Relaxed structures from a DFT study of rutile TiO2 with 2 Ga for Ti and 1 O vacancy in 8 formula units; lowest arrangement found, (001) film at 0% biaxial strain

They can include metastable forms, forms that only their symmetry keeps from distorting, and reference structures, such as a clean host or a free molecule. Many lattices were held, and may come from another functional. Learned potentials proposed many of the starting structures, and made any amorphous part.

A crystal, started in the rutile structure (Ga2Ti6O15), relaxed in r2SCAN+rVV10 while clamped as a (001) film:
{"group": "Cm", "cell": {"a": 13.566, "b": 6.375, "c": 6.581, "beta": 118.73}, "sites": [["Ga", "2a", 0.3599, 0.5, 0.336], ["Ga", "2a", 0.4975, 0.5, 0.0557], ["O", "2a", 0.24, 0.5, 0.0326], ["O", "2a", 0.2469, 0.5, 0.4408], ["O", "2a", 0.2494, 0, 0.9402], ["O", "2a", 0.2533, 0, 0.5505], ["O", "2a", 0.4988, 0, 0.8038], ["O", "2a", 0.4991, 0, 0.1971], ["O", "2a", 0.4993, 0.5, 0.3431], ["O", "4b", 0.1204, 0.193, 0.1209], ["O", "4b", 0.1224, 0.3012, 0.6264], ["O", "4b", 0.3728, 0.1971, 0.3767], ["O", "4b", 0.376, 0.3058, 0.8765], ["Ti", "2a", 0.1266, 0.5, 0.1163], ["Ti", "2a", 0.1422, 0, 0.6135], ["Ti", "2a", 0.2466, 0, 0.226], ["Ti", "2a", 0.2501, 0.5, 0.7318], ["Ti", "2a", 0.3855, 0, 0.8943], ["Ti", "2a", 0.4962, 0, 0.5015]]}

A crystal, started in the rutile structure (Ga2Ti6O15), relaxed in LDA while clamped as a (001) film:
{"group": "Cm", "cell": {"a": 13.45, "b": 6.33, "c": 6.538, "beta": 118.81}, "sites": [["Ga", "2a", 0.359, 0.5, 0.3337], ["Ga", "2a", 0.4977, 0.5, 0.057], ["O", "2a", 0.2387, 0.5, 0.0295], ["O", "2a", 0.247, 0.5, 0.441], ["O", "2a", 0.2488, 0, 0.9385], ["O", "2a", 0.2548, 0, 0.5508], ["O", "2a", 0.4988, 0, 0.8032], ["O", "2a", 0.4992, 0.5, 0.344], ["O", "2a", 0.4995, 0, 0.1977], ["O", "4b", 0.1207, 0.1934, 0.1226], ["O", "4b", 0.1223, 0.3011, 0.6255], ["O", "4b", 0.3725, 0.197, 0.3755], ["O", "4b", 0.3757, 0.3054, 0.8777], ["Ti", "2a", 0.1264, 0.5, 0.1184], ["Ti", "2a", 0.143, 0, 0.6133], ["Ti", "2a", 0.2472, 0, 0.2262], ["Ti", "2a", 0.2499, 0.5, 0.7326], ["Ti", "2a", 0.3856, 0, 0.8936], ["Ti", "2a", 0.4967, 0, 0.5022]]}

A crystal, started in the rutile structure (Ga2Ti6O15), loosely relaxed in PBEsol while clamped as a (001) film:
{"group": "Cm", "cell": {"a": 13.557, "b": 6.388, "c": 6.607, "beta": 118.89}, "sites": [["Ga", "2a", 0.3613, 0.5, 0.3357], ["Ga", "2a", 0.4999, 0.5, 0.06], ["O", "2a", 0.0008, 0.5, 0.8062], ["O", "2a", 0.0013, 0.5, 0.1992], ["O", "2a", 0.0018, 0, 0.3471], ["O", "2a", 0.2407, 0.5, 0.0323], ["O", "2a", 0.2493, 0.5, 0.4429], ["O", "2a", 0.2508, 0, 0.941], ["O", "2a", 0.2562, 0, 0.5531], ["O", "4b", 0.1232, 0.1932, 0.1249], ["O", "4b", 0.1246, 0.3016, 0.6277], ["O", "4b", 0.3749, 0.1963, 0.3781], ["O", "4b", 0.3776, 0.3056, 0.8797], ["Ti", "2a", 0.1288, 0.5, 0.1183], ["Ti", "2a", 0.1455, 0, 0.6161], ["Ti", "2a", 0.2492, 0, 0.2276], ["Ti", "2a", 0.2522, 0.5, 0.732], ["Ti", "2a", 0.3883, 0, 0.8979], ["Ti", "2a", 0.499, 0, 0.5048]]}
